Relaxed structures from a DFT study of SiPh(OMe)3 adsorbed on bare Cu(111)

They can include metastable forms and reference structures, such as a clean host or a free molecule. Learned potentials proposed many of the starting structures, and made any amorphous part.

A slab (C9Cu108H14O3Si), relaxed in r2SCAN+rVV10 with the first 54 atoms held:
135
Lattice="13.0813 0 0 -6.5407 11.3288 0 0 0 30" pbc="T T F"
Cu 2.907 0 5
Cu 7.267 0 5
Cu 11.628 0 5
Cu 0.727 1.259 5
Cu 5.087 1.259 5
Cu 9.448 1.259 5
Cu -1.454 2.518 5
Cu 2.907 2.518 5
Cu 7.267 2.518 5
Cu 0.727 3.776 5
Cu 5.087 3.776 5
Cu 9.448 3.776 5
Cu -1.454 5.035 5
Cu 2.907 5.035 5
Cu 7.267 5.035 5
Cu -3.634 6.294 5
Cu 0.727 6.294 5
Cu 5.087 6.294 5
Cu -1.454 7.553 5
Cu 2.907 7.553 5
Cu 7.267 7.553 5
Cu -3.634 8.811 5
Cu 0.727 8.811 5
Cu 5.087 8.811 5
Cu -5.814 10.07 5
Cu -1.454 10.07 5
Cu 2.907 10.07 5
Cu 1.454 0 7.056
Cu 5.814 0 7.056
Cu 10.174 0 7.056
Cu -0.727 1.259 7.056
Cu 3.634 1.259 7.056
Cu 7.994 1.259 7.056
Cu 1.454 2.518 7.056
Cu 5.814 2.518 7.056
Cu 10.174 2.518 7.056
Cu -0.727 3.776 7.056
Cu 3.634 3.776 7.056
Cu 7.994 3.776 7.056
Cu -2.907 5.035 7.056
Cu 1.454 5.035 7.056
Cu 5.814 5.035 7.056
Cu -0.727 6.294 7.056
Cu 3.634 6.294 7.056
Cu 7.994 6.294 7.056
Cu -2.907 7.553 7.056
Cu 1.454 7.553 7.056
Cu 5.814 7.553 7.056
Cu -5.087 8.811 7.056
Cu -0.727 8.811 7.056
Cu 3.634 8.811 7.056
Cu -2.907 10.07 7.056
Cu 1.454 10.07 7.056
Cu 5.814 10.07 7.056
Cu 2.178 1.24 9.107
Cu 6.538 1.243 9.099
Cu 10.9 1.246 9.091
Cu -0.01 2.51 9.089
Cu 4.352 2.508 9.089
Cu 8.714 2.506 9.092
Cu 2.169 3.767 9.092
Cu 6.528 3.765 9.09
Cu 10.89 3.761 9.098
Cu -0.014 5.019 9.09
Cu 4.351 5.023 9.098
Cu 8.708 5.017 9.09
Cu -2.19 6.276 9.087
Cu 2.173 6.279 9.092
Cu 6.531 6.275 9.088
Cu -0.005 7.542 9.098
Cu 4.359 7.539 9.091
Cu 8.719 7.546 9.11
Cu -2.195 8.803 9.134
Cu 2.172 8.797 9.102
Cu 6.535 8.796 9.086
Cu -4.357 10.056 9.139
Cu 4.356 10.057 9.093
Cu -2.191 11.309 9.13
Cu 2.172 11.316 9.103
Cu 6.535 11.317 9.086
Cu -0.007 10.056 9.151
Cu 0.693 1.248 11.106
Cu 5.084 1.273 11.11
Cu 9.458 1.261 11.119
Cu 2.896 2.523 11.119
Cu 7.267 2.531 11.123
Cu 11.617 2.504 11.141
Cu 0.715 3.751 11.135
Cu 5.08 3.766 11.14
Cu 9.44 3.759 11.144
Cu -1.462 5.005 11.14
Cu 2.899 5.012 11.141
Cu 7.257 5.019 11.135
Cu 0.726 6.24 11.12
Cu 9.437 6.247 11.113
Cu 5.077 6.267 11.14
Cu -1.458 7.499 11.109
Cu 2.918 7.51 11.119
Cu 7.23 7.522 11.106
Cu 5.072 8.787 11.139
Cu 2.91 10.049 11.121
Cu 7.22 10.051 11.11
Cu 5.07 11.313 11.137
Cu 2.881 0.006 11.2
Cu 7.282 0.024 11.162
Cu 0.74 8.746 11.158
Cu -3.667 8.769 11.213
Cu -1.474 10.051 11.191
O -3.723 8.692 13.537
O 2.878 0.105 13.614
C -0.495 8.837 13.743
C -1.222 10.047 13.729
C -0.494 11.256 13.733
H 0.805 0.22 13.794
H 5.514 0.875 13.751
H 7.984 0.867 13.81
H -1.028 7.89 13.773
H 1.44 7.894 13.817
C 0.901 8.834 13.769
C 1.599 10.045 13.794
H 2.683 10.044 13.849
C 0.903 11.257 13.763
H 1.695 1.754 13.89
H 8.628 6.805 13.868
H 7.409 8.095 13.91
C 1.705 0.704 14.186
C 8.426 7.823 14.202
Si -3.015 10.027 14.155
H 1.724 0.619 15.274
H -4.535 7.902 15.282
O -3.231 9.916 15.771
H 3.888 0.492 16.411
H -1.493 10.515 16.739
C -2.555 10.767 16.691
H -3.002 10.621 17.673

A slab (C9Cu108H14O3Si), relaxed in r2SCAN+rVV10 with the first 54 atoms held:
135
Lattice="13.0813 0 0 -6.5407 11.3288 0 0 0 30" pbc="T T F"
Cu 2.907 0 5
Cu 7.267 0 5
Cu 11.628 0 5
Cu 0.727 1.259 5
Cu 5.087 1.259 5
Cu 9.448 1.259 5
Cu -1.454 2.518 5
Cu 2.907 2.518 5
Cu 7.267 2.518 5
Cu 0.727 3.776 5
Cu 5.087 3.776 5
Cu 9.448 3.776 5
Cu -1.454 5.035 5
Cu 2.907 5.035 5
Cu 7.267 5.035 5
Cu -3.634 6.294 5
Cu 0.727 6.294 5
Cu 5.087 6.294 5
Cu -1.454 7.553 5
Cu 2.907 7.553 5
Cu 7.267 7.553 5
Cu -3.634 8.811 5
Cu 0.727 8.811 5
Cu 5.087 8.811 5
Cu -5.814 10.07 5
Cu -1.454 10.07 5
Cu 2.907 10.07 5
Cu 1.454 0 7.056
Cu 5.814 0 7.056
Cu 10.174 0 7.056
Cu -0.727 1.259 7.056
Cu 3.634 1.259 7.056
Cu 7.994 1.259 7.056
Cu 1.454 2.518 7.056
Cu 5.814 2.518 7.056
Cu 10.174 2.518 7.056
Cu -0.727 3.776 7.056
Cu 3.634 3.776 7.056
Cu 7.994 3.776 7.056
Cu -2.907 5.035 7.056
Cu 1.454 5.035 7.056
Cu 5.814 5.035 7.056
Cu -0.727 6.294 7.056
Cu 3.634 6.294 7.056
Cu 7.994 6.294 7.056
Cu -2.907 7.553 7.056
Cu 1.454 7.553 7.056
Cu 5.814 7.553 7.056
Cu -5.087 8.811 7.056
Cu -0.727 8.811 7.056
Cu 3.634 8.811 7.056
Cu -2.907 10.07 7.056
Cu 1.454 10.07 7.056
Cu 5.814 10.07 7.056
Cu 2.182 1.247 9.088
Cu 6.536 1.246 9.104
Cu 10.896 1.258 9.107
Cu -0.011 2.506 9.106
Cu 4.364 2.506 9.097
Cu 8.709 2.515 9.133
Cu 2.181 3.764 9.085
Cu -0.011 5.021 9.107
Cu 4.364 5.019 9.097
Cu 8.709 5.011 9.134
Cu -2.183 6.268 9.11
Cu 2.183 6.28 9.088
Cu 6.538 6.28 9.106
Cu -0.008 7.536 9.088
Cu 4.349 7.549 9.087
Cu 8.71 7.542 9.088
Cu -2.196 8.796 9.088
Cu 2.169 8.796 9.096
Cu 6.525 8.81 9.086
Cu -0.017 10.045 9.085
Cu -4.372 10.058 9.097
Cu 4.346 10.059 9.088
Cu -2.192 11.305 9.085
Cu 2.168 11.313 9.086
Cu 6.533 11.319 9.09
Cu 6.555 3.763 9.151
Cu 10.894 3.765 9.165
Cu 0.741 1.228 11.108
Cu 5.046 1.212 11.107
Cu 9.441 1.19 11.102
Cu 2.898 2.494 11.135
Cu 0.748 3.756 11.108
Cu 5.058 3.757 11.138
Cu 2.897 5.019 11.139
Cu -3.639 6.324 11.105
Cu 0.745 6.289 11.108
Cu 5.046 6.302 11.11
Cu 2.895 7.54 11.14
Cu -1.454 7.566 11.114
Cu 7.251 7.587 11.113
Cu -3.643 8.809 11.14
Cu 0.716 8.784 11.137
Cu 5.072 8.796 11.136
Cu -1.469 10.047 11.138
Cu 2.897 10.035 11.138
Cu 7.257 10.061 11.139
Cu -3.646 11.303 11.139
Cu 0.71 11.255 11.108
Cu 5.086 11.282 11.118
Cu 7.231 2.422 11.197
Cu 11.643 2.466 11.189
Cu 9.453 3.759 11.218
Cu -1.432 5.048 11.2
Cu 7.232 5.093 11.2
H 8.961 1.588 13.542
C 7.015 2.511 13.521
C 8.42 2.529 13.465
C 9.147 3.752 13.473
C 6.992 4.947 13.536
C 8.395 4.961 13.488
O -1.449 5.129 13.518
H 6.494 1.569 13.647
O 11.589 2.378 13.575
C 6.303 3.722 13.572
H 8.915 5.911 13.583
H 5.226 3.71 13.706
H 6.449 5.877 13.666
H 0.569 2.208 13.788
H -0.626 6.967 13.896
H -0.371 0.717 13.998
H 0.516 5.609 13.975
Si 10.894 3.78 14.062
C -0.348 1.786 14.209
C -0.495 5.936 14.229
H -0.376 1.961 15.287
H -0.666 5.858 15.303
O -2.111 3.879 15.691
H 10.473 1.938 16.283
C 10.262 2.981 16.538
H 9.184 3.149 16.464
H 10.581 3.164 17.563

A slab (C9Cu108H14O3Si), relaxed in r2SCAN+rVV10 with the first 54 atoms held:
135
Lattice="13.0813 0 0 -6.5407 11.3288 0 0 0 30" pbc="T T F"
Cu 2.907 0 5
Cu 7.267 0 5
Cu 11.628 0 5
Cu 0.727 1.259 5
Cu 5.087 1.259 5
Cu 9.448 1.259 5
Cu -1.454 2.518 5
Cu 2.907 2.518 5
Cu 7.267 2.518 5
Cu 0.727 3.776 5
Cu 5.087 3.776 5
Cu 9.448 3.776 5
Cu -1.454 5.035 5
Cu 2.907 5.035 5
Cu 7.267 5.035 5
Cu -3.634 6.294 5
Cu 0.727 6.294 5
Cu 5.087 6.294 5
Cu -1.454 7.553 5
Cu 2.907 7.553 5
Cu 7.267 7.553 5
Cu -3.634 8.811 5
Cu 0.727 8.811 5
Cu 5.087 8.811 5
Cu -5.814 10.07 5
Cu -1.454 10.07 5
Cu 2.907 10.07 5
Cu 1.454 0 7.056
Cu 5.814 0 7.056
Cu 10.174 0 7.056
Cu -0.727 1.259 7.056
Cu 3.634 1.259 7.056
Cu 7.994 1.259 7.056
Cu 1.454 2.518 7.056
Cu 5.814 2.518 7.056
Cu 10.174 2.518 7.056
Cu -0.727 3.776 7.056
Cu 3.634 3.776 7.056
Cu 7.994 3.776 7.056
Cu -2.907 5.035 7.056
Cu 1.454 5.035 7.056
Cu 5.814 5.035 7.056
Cu -0.727 6.294 7.056
Cu 3.634 6.294 7.056
Cu 7.994 6.294 7.056
Cu -2.907 7.553 7.056
Cu 1.454 7.553 7.056
Cu 5.814 7.553 7.056
Cu -5.087 8.811 7.056
Cu -0.727 8.811 7.056
Cu 3.634 8.811 7.056
Cu -2.907 10.07 7.056
Cu 1.454 10.07 7.056
Cu 5.814 10.07 7.056
Cu 2.167 1.244 9.091
Cu 6.53 1.247 9.098
Cu 10.888 1.241 9.09
Cu -0.009 2.501 9.088
Cu 4.353 2.503 9.093
Cu 8.711 2.499 9.089
Cu 2.175 3.766 9.098
Cu 6.539 3.763 9.092
Cu 10.899 3.77 9.111
Cu -0.015 5.027 9.134
Cu 4.352 5.021 9.102
Cu 8.714 5.02 9.087
Cu -2.177 6.28 9.139
Cu 2.173 6.281 9.146
Cu 6.537 6.281 9.093
Cu -0.012 7.534 9.129
Cu 4.353 7.541 9.102
Cu 8.715 7.541 9.086
Cu -2.182 8.793 9.107
Cu 2.177 8.797 9.098
Cu 6.539 8.8 9.091
Cu -4.37 10.063 9.089
Cu -0.008 10.061 9.09
Cu 4.354 10.06 9.092
Cu -2.192 11.32 9.092
Cu 2.168 11.318 9.09
Cu 6.53 11.315 9.098
Cu 0.718 1.231 11.141
Cu 5.079 1.238 11.142
Cu 9.437 1.244 11.135
Cu 2.905 2.469 11.123
Cu 7.256 2.492 11.14
Cu 11.617 2.471 11.113
Cu 0.722 3.725 11.11
Cu 5.095 3.738 11.121
Cu 9.41 3.747 11.106
Cu 7.251 5.012 11.139
Cu 5.09 6.274 11.121
Cu 9.4 6.276 11.11
Cu 7.25 7.538 11.137
Cu -3.668 8.802 11.106
Cu 0.723 8.825 11.111
Cu 5.097 8.814 11.12
Cu -1.464 10.076 11.119
Cu 2.906 10.084 11.123
Cu 7.256 10.058 11.141
Cu -3.645 11.306 11.135
Cu 0.719 11.319 11.14
Cu 5.079 11.312 11.144
Cu -1.485 4.995 11.215
Cu 2.918 4.977 11.155
Cu 0.708 6.276 11.185
Cu -1.479 7.56 11.2
Cu 2.921 7.576 11.157
O -1.546 4.922 13.534
O -1.496 7.657 13.624
H 1.172 4.136 13.811
C 1.694 5.089 13.786
C 3.09 5.103 13.814
C 0.954 6.291 13.765
C 3.773 6.322 13.835
C 1.667 7.507 13.766
C 3.063 7.525 13.799
H -3.571 7.699 13.818
H 1.123 8.448 13.774
H 3.592 8.47 13.835
H -2.74 9.268 13.848
H 10.879 3.006 13.863
H 3.64 4.17 13.858
H 9.612 4.249 13.909
H 4.857 6.334 13.885
C 10.639 4.015 14.199
Si -0.845 6.254 14.168
C -2.688 8.232 14.183
H -2.324 4.097 15.279
H -2.656 8.19 15.273
O -1.079 6.134 15.78
H -0.541 8.033 16.467
H 0.661 6.751 16.735
C -0.409 6.974 16.713
H -0.834 6.786 17.698

A slab (C9Cu108H14O3Si), relaxed in r2SCAN+rVV10 with the first 54 atoms held:
135
Lattice="13.0813 0 0 -6.5407 11.3288 0 0 0 30" pbc="T T F"
Cu 2.907 0 5
Cu 7.267 0 5
Cu 11.628 0 5
Cu 0.727 1.259 5
Cu 5.087 1.259 5
Cu 9.448 1.259 5
Cu -1.454 2.518 5
Cu 2.907 2.518 5
Cu 7.267 2.518 5
Cu 0.727 3.776 5
Cu 5.087 3.776 5
Cu 9.448 3.776 5
Cu -1.454 5.035 5
Cu 2.907 5.035 5
Cu 7.267 5.035 5
Cu -3.634 6.294 5
Cu 0.727 6.294 5
Cu 5.087 6.294 5
Cu -1.454 7.553 5
Cu 2.907 7.553 5
Cu 7.267 7.553 5
Cu -3.634 8.811 5
Cu 0.727 8.811 5
Cu 5.087 8.811 5
Cu -5.814 10.07 5
Cu -1.454 10.07 5
Cu 2.907 10.07 5
Cu 1.454 0 7.056
Cu 5.814 0 7.056
Cu 10.174 0 7.056
Cu -0.727 1.259 7.056
Cu 3.634 1.259 7.056
Cu 7.994 1.259 7.056
Cu 1.454 2.518 7.056
Cu 5.814 2.518 7.056
Cu 10.174 2.518 7.056
Cu -0.727 3.776 7.056
Cu 3.634 3.776 7.056
Cu 7.994 3.776 7.056
Cu -2.907 5.035 7.056
Cu 1.454 5.035 7.056
Cu 5.814 5.035 7.056
Cu -0.727 6.294 7.056
Cu 3.634 6.294 7.056
Cu 7.994 6.294 7.056
Cu -2.907 7.553 7.056
Cu 1.454 7.553 7.056
Cu 5.814 7.553 7.056
Cu -5.087 8.811 7.056
Cu -0.727 8.811 7.056
Cu 3.634 8.811 7.056
Cu -2.907 10.07 7.056
Cu 1.454 10.07 7.056
Cu 5.814 10.07 7.056
Cu 2.173 1.245 9.092
Cu 6.533 1.243 9.1
Cu 10.899 1.252 9.114
Cu -0.012 2.513 9.148
Cu 4.359 2.505 9.092
Cu 8.71 2.502 9.09
Cu 2.163 3.761 9.114
Cu 6.535 3.759 9.094
Cu 10.899 3.751 9.121
Cu -0.001 5.012 9.12
Cu 4.36 5.02 9.089
Cu 8.713 5.024 9.095
Cu -2.191 6.284 9.11
Cu 2.175 6.283 9.089
Cu 6.533 6.281 9.095
Cu -0.012 7.543 9.094
Cu 4.353 7.538 9.099
Cu 8.711 7.542 9.1
Cu -2.19 8.802 9.1
Cu 2.172 8.795 9.094
Cu 6.529 8.802 9.096
Cu -4.37 10.06 9.097
Cu -0.008 10.057 9.096
Cu 4.348 10.051 9.09
Cu -2.189 11.319 9.097
Cu 2.17 11.308 9.09
Cu 6.532 11.316 9.091
Cu 0.734 1.207 11.121
Cu 5.081 1.237 11.145
Cu 9.409 1.226 11.108
Cu 2.916 2.481 11.114
Cu 7.25 2.496 11.143
Cu 5.077 3.754 11.134
Cu 9.41 3.755 11.116
Cu -1.472 5.027 11.125
Cu 2.921 5.033 11.104
Cu 7.238 5.013 11.13
Cu 0.727 6.301 11.113
Cu 5.079 6.277 11.14
Cu 9.411 6.277 11.139
Cu 2.898 7.539 11.142
Cu 7.241 7.537 11.129
Cu -1.459 7.551 11.141
Cu -3.65 8.798 11.13
Cu 0.721 8.803 11.138
Cu 5.071 8.787 11.144
Cu 2.894 10.048 11.135
Cu 7.255 10.042 11.143
Cu -1.462 10.06 11.133
Cu -3.638 11.303 11.145
Cu 0.711 11.306 11.142
Cu 5.078 11.281 11.11
Cu 11.602 2.482 11.217
Cu 0.737 3.766 11.218
O 11.644 2.402 13.487
O 0.778 3.784 13.482
H 9.789 1.527 13.739
H 2.355 5.109 13.668
H 11.182 0.442 13.932
H 2.739 3.405 14
C 10.801 1.443 14.144
C 1.992 4.189 14.136
H 9.516 4.186 14.117
C 10.031 5.143 14.145
H 8.196 6.261 14.08
C 9.278 6.313 14.119
C -3.163 7.55 14.134
H -3.747 8.463 14.104
C -1.649 5.187 14.185
C -1.023 6.443 14.188
H 0.061 6.511 14.192
C -1.771 7.615 14.164
H -1.272 8.577 14.158
Si -0.664 3.631 14.261
H 10.785 1.62 15.221
H 1.817 4.362 15.2
H 0.629 1.473 15.302
O -0.404 3.229 15.816
C 0.355 2.074 16.176
H 1.267 2.386 16.687
H -0.238 1.46 16.854

The free adsorbate (C9H14O3Si), relaxed in r2SCAN+rVV10:
27
C9H14O3Si
Si -0.738 -0.089 -0.07
C 1.785 -1.279 -0.473
C 3.152 -1.289 -0.717
C 3.823 -0.096 -0.958
C 3.124 1.105 -0.955
C 1.756 1.112 -0.712
C 1.063 -0.079 -0.466
H 1.269 -2.216 -0.295
H 3.695 -2.227 -0.724
H 4.889 -0.102 -1.15
H 3.644 2.036 -1.147
H 1.213 2.051 -0.722
C -2.674 1.718 -0.435
O -1.303 1.369 -0.547
H -2.766 2.795 -0.571
H -3.264 1.216 -1.207
H -3.079 1.452 0.547
C -2.576 -2.076 -0.327
O -1.459 -1.344 -0.808
H -2.643 -3 -0.9
H -3.502 -1.511 -0.466
H -2.465 -2.313 0.733
C -0.567 0.594 2.51
O -1.053 -0.306 1.525
H 0.527 0.598 2.533
H -0.915 1.615 2.322
H -0.938 0.268 3.481

A slab (C9Cu108H14O3Si), relaxed in rev-vdW-DF2 with the first 54 atoms held:
135
Lattice="13.2553 0 0 -6.6277 11.4794 0 0 0 30.399" pbc="T T F"
Cu 2.946 0 5.066
Cu 7.364 0 5.066
Cu 11.783 0 5.066
Cu 0.737 1.276 5.066
Cu 5.155 1.276 5.066
Cu 9.574 1.276 5.066
Cu -1.473 2.551 5.066
Cu 2.946 2.551 5.066
Cu 7.364 2.551 5.066
Cu 0.737 3.826 5.066
Cu 5.155 3.826 5.066
Cu 9.574 3.826 5.066
Cu -1.473 5.102 5.066
Cu 2.946 5.102 5.066
Cu 7.364 5.102 5.066
Cu -3.682 6.378 5.066
Cu 0.737 6.378 5.066
Cu 5.155 6.378 5.066
Cu -1.473 7.654 5.066
Cu 2.946 7.654 5.066
Cu 7.364 7.654 5.066
Cu -3.682 8.928 5.066
Cu 0.737 8.928 5.066
Cu 5.155 8.928 5.066
Cu -5.891 10.204 5.066
Cu -1.473 10.204 5.066
Cu 2.946 10.204 5.066
Cu 1.473 0 7.15
Cu 5.891 0 7.15
Cu 10.309 0 7.15
Cu -0.737 1.276 7.15
Cu 3.682 1.276 7.15
Cu 8.1 1.276 7.15
Cu 1.473 2.551 7.15
Cu 5.891 2.551 7.15
Cu 10.309 2.551 7.15
Cu -0.737 3.826 7.15
Cu 3.682 3.826 7.15
Cu 8.1 3.826 7.15
Cu -2.946 5.102 7.15
Cu 1.473 5.102 7.15
Cu 5.891 5.102 7.15
Cu -0.737 6.378 7.15
Cu 3.682 6.378 7.15
Cu 8.1 6.378 7.15
Cu -2.946 7.654 7.15
Cu 1.473 7.654 7.15
Cu 5.891 7.654 7.15
Cu -5.155 8.928 7.15
Cu -0.737 8.928 7.15
Cu 3.682 8.928 7.15
Cu -2.946 10.204 7.15
Cu 1.473 10.204 7.15
Cu 5.891 10.204 7.15
Cu 2.203 1.254 9.223
Cu 6.62 1.258 9.215
Cu 11.039 1.258 9.215
Cu -0.012 2.538 9.212
Cu 4.408 2.536 9.214
Cu 8.827 2.534 9.216
Cu 2.197 3.811 9.215
Cu 6.615 3.808 9.215
Cu 11.034 3.808 9.219
Cu -0.013 5.082 9.214
Cu 4.407 5.084 9.219
Cu 8.823 5.08 9.211
Cu -2.22 6.356 9.211
Cu 2.199 6.358 9.215
Cu 6.616 6.354 9.21
Cu -0.01 7.634 9.214
Cu 4.412 7.634 9.215
Cu 8.832 7.643 9.234
Cu -2.23 8.91 9.242
Cu 2.202 8.909 9.216
Cu 6.617 8.91 9.209
Cu -0.009 10.185 9.232
Cu 4.412 10.186 9.214
Cu -2.223 11.461 9.231
Cu 2.201 11.462 9.217
Cu 6.618 11.462 9.209
Cu -4.42 10.182 9.252
Cu 0.709 1.253 11.26
Cu 5.147 1.264 11.272
Cu 9.566 1.255 11.28
Cu 2.93 2.538 11.277
Cu 7.354 2.535 11.284
Cu 11.766 2.526 11.291
Cu 0.72 3.797 11.287
Cu 5.141 3.802 11.292
Cu 9.558 3.797 11.293
Cu -1.487 5.069 11.292
Cu 2.931 5.074 11.291
Cu 7.348 5.073 11.285
Cu 0.726 6.335 11.28
Cu 5.137 6.345 11.291
Cu 9.559 6.329 11.266
Cu -1.482 7.607 11.269
Cu 2.939 7.616 11.278
Cu 7.328 7.617 11.259
Cu 0.732 8.882 11.281
Cu 5.135 8.899 11.291
Cu -1.485 10.178 11.289
Cu 2.938 10.175 11.273
Cu 7.325 10.178 11.267
Cu -3.696 11.468 11.325
Cu 0.733 11.467 11.284
Cu 5.134 11.454 11.289
Cu -3.707 8.891 11.374
O -3.797 8.838 13.819
H 0.851 0.053 14.041
O 2.95 0.085 14.042
H 1.63 1.659 14.136
H 9.031 6.832 14.081
H 7.613 7.923 14.104
H 5.578 0.815 14.304
H 8.06 0.78 14.308
H 1.379 7.944 14.289
H -1.098 7.969 14.291
C -0.551 8.917 14.298
C 0.846 8.898 14.296
C -1.259 10.135 14.305
C 1.56 10.1 14.31
H 2.652 10.087 14.311
C -0.522 11.336 14.306
C 0.875 11.32 14.307
C 8.658 7.807 14.429
C 1.69 0.618 14.482
Si -3.092 10.121 14.579
H -4.535 7.869 15.524
H 1.613 0.586 15.58
O -3.45 9.915 16.174
H 3.58 0.274 17.105
H -1.742 10.533 17.216
C -2.834 10.676 17.213
H -3.243 10.33 18.172

A slab (C9Cu108H14O3Si), relaxed in vdW-DF2 with the first 54 atoms held:
135
Lattice="13.7917 0 0 -6.8958 11.9439 0 0 0 31.629" pbc="T T F"
Cu 3.065 0 5.271
Cu 7.662 0 5.271
Cu 12.259 0 5.271
Cu 0.766 1.327 5.271
Cu 5.363 1.327 5.271
Cu 9.961 1.327 5.271
Cu -1.533 2.655 5.271
Cu 3.065 2.655 5.271
Cu 7.662 2.655 5.271
Cu 0.767 3.981 5.271
Cu 5.363 3.981 5.271
Cu 9.961 3.981 5.271
Cu -1.533 5.308 5.271
Cu 3.065 5.308 5.271
Cu 7.662 5.308 5.271
Cu -3.831 6.636 5.271
Cu 0.766 6.636 5.271
Cu 5.363 6.636 5.271
Cu -1.533 7.963 5.271
Cu 3.065 7.963 5.271
Cu 7.662 7.963 5.271
Cu -3.831 9.289 5.271
Cu 0.767 9.289 5.271
Cu 5.363 9.289 5.271
Cu -6.13 10.617 5.271
Cu -1.533 10.617 5.271
Cu 3.065 10.617 5.271
Cu 1.533 0 7.439
Cu 6.13 0 7.439
Cu 10.726 0 7.439
Cu -0.766 1.327 7.439
Cu 3.831 1.327 7.439
Cu 8.428 1.327 7.439
Cu 1.533 2.655 7.439
Cu 6.13 2.655 7.439
Cu 10.726 2.655 7.439
Cu -0.766 3.981 7.439
Cu 3.831 3.981 7.439
Cu 8.428 3.981 7.439
Cu -3.065 5.308 7.439
Cu 1.533 5.308 7.439
Cu 6.13 5.308 7.439
Cu -0.767 6.636 7.439
Cu 3.831 6.636 7.439
Cu 8.428 6.636 7.439
Cu -3.065 7.963 7.439
Cu 1.533 7.963 7.439
Cu 6.13 7.963 7.439
Cu -5.363 9.289 7.439
Cu -0.767 9.289 7.439
Cu 3.831 9.289 7.439
Cu -3.065 10.617 7.439
Cu 1.533 10.617 7.439
Cu 6.13 10.617 7.439
Cu 2.284 1.298 9.589
Cu 6.88 1.3 9.587
Cu 11.478 1.3 9.588
Cu -0.018 2.63 9.585
Cu 4.58 2.628 9.588
Cu 9.179 2.626 9.589
Cu 2.281 3.955 9.588
Cu 6.878 3.952 9.588
Cu 11.476 3.953 9.591
Cu -0.018 5.279 9.588
Cu 4.58 5.28 9.591
Cu 9.176 5.277 9.585
Cu -2.315 6.604 9.584
Cu 2.283 6.606 9.588
Cu 6.878 6.603 9.584
Cu -0.016 7.932 9.584
Cu 4.584 7.934 9.588
Cu 9.181 7.94 9.601
Cu -2.324 9.259 9.601
Cu 2.286 9.26 9.586
Cu 6.879 9.261 9.583
Cu -4.609 10.585 9.608
Cu -0.014 10.588 9.589
Cu 4.585 10.589 9.586
Cu -2.316 11.918 9.59
Cu 2.285 11.916 9.587
Cu 6.88 11.917 9.582
Cu 0.737 1.289 11.73
Cu 5.343 1.293 11.743
Cu 9.94 1.287 11.749
Cu 3.04 2.619 11.746
Cu 7.637 5.264 11.748
Cu 0.745 6.586 11.747
Cu 9.939 6.58 11.733
Cu -1.553 7.91 11.737
Cu 3.045 7.916 11.746
Cu 7.624 7.915 11.73
Cu 0.748 9.237 11.733
Cu -1.554 10.576 11.728
Cu 3.047 10.573 11.739
Cu 7.624 10.576 11.735
Cu 0.748 11.907 11.738
Cu 7.64 2.615 11.751
Cu 12.235 2.613 11.752
Cu 0.741 3.938 11.752
Cu 5.34 3.939 11.754
Cu 9.936 3.936 11.754
Cu -1.555 5.264 11.755
Cu 3.04 5.266 11.753
Cu 5.338 6.59 11.753
Cu -3.86 9.245 11.805
Cu 5.337 9.247 11.754
Cu -3.851 11.912 11.756
Cu 5.337 11.903 11.752
O -4.012 9.222 14.663
H 1.655 1.452 14.826
H -4.035 7.147 14.848
H 8.161 7.927 14.765
H -5.909 11.748 14.784
O -3.821 11.913 15.009
H 2.479 10.391 15.129
H 8.161 0.614 15.173
C 9.167 8.005 15.18
H 1.204 8.255 15.173
C 0.679 9.203 15.206
C 1.397 10.405 15.181
C 0.712 11.626 15.205
C 1.726 0.455 15.26
H 5.69 0.653 15.271
H -1.26 8.284 15.275
C -0.719 9.225 15.265
C -1.429 10.445 15.297
C -0.687 11.645 15.263
Si -3.284 10.435 15.523
H 1.53 0.505 16.333
H 9.119 8.028 16.268
O -3.702 10.154 17.107
H 3.494 0.014 18.149
C -3.156 10.895 18.227
H -2.07 10.782 18.274
H -3.601 10.49 19.134
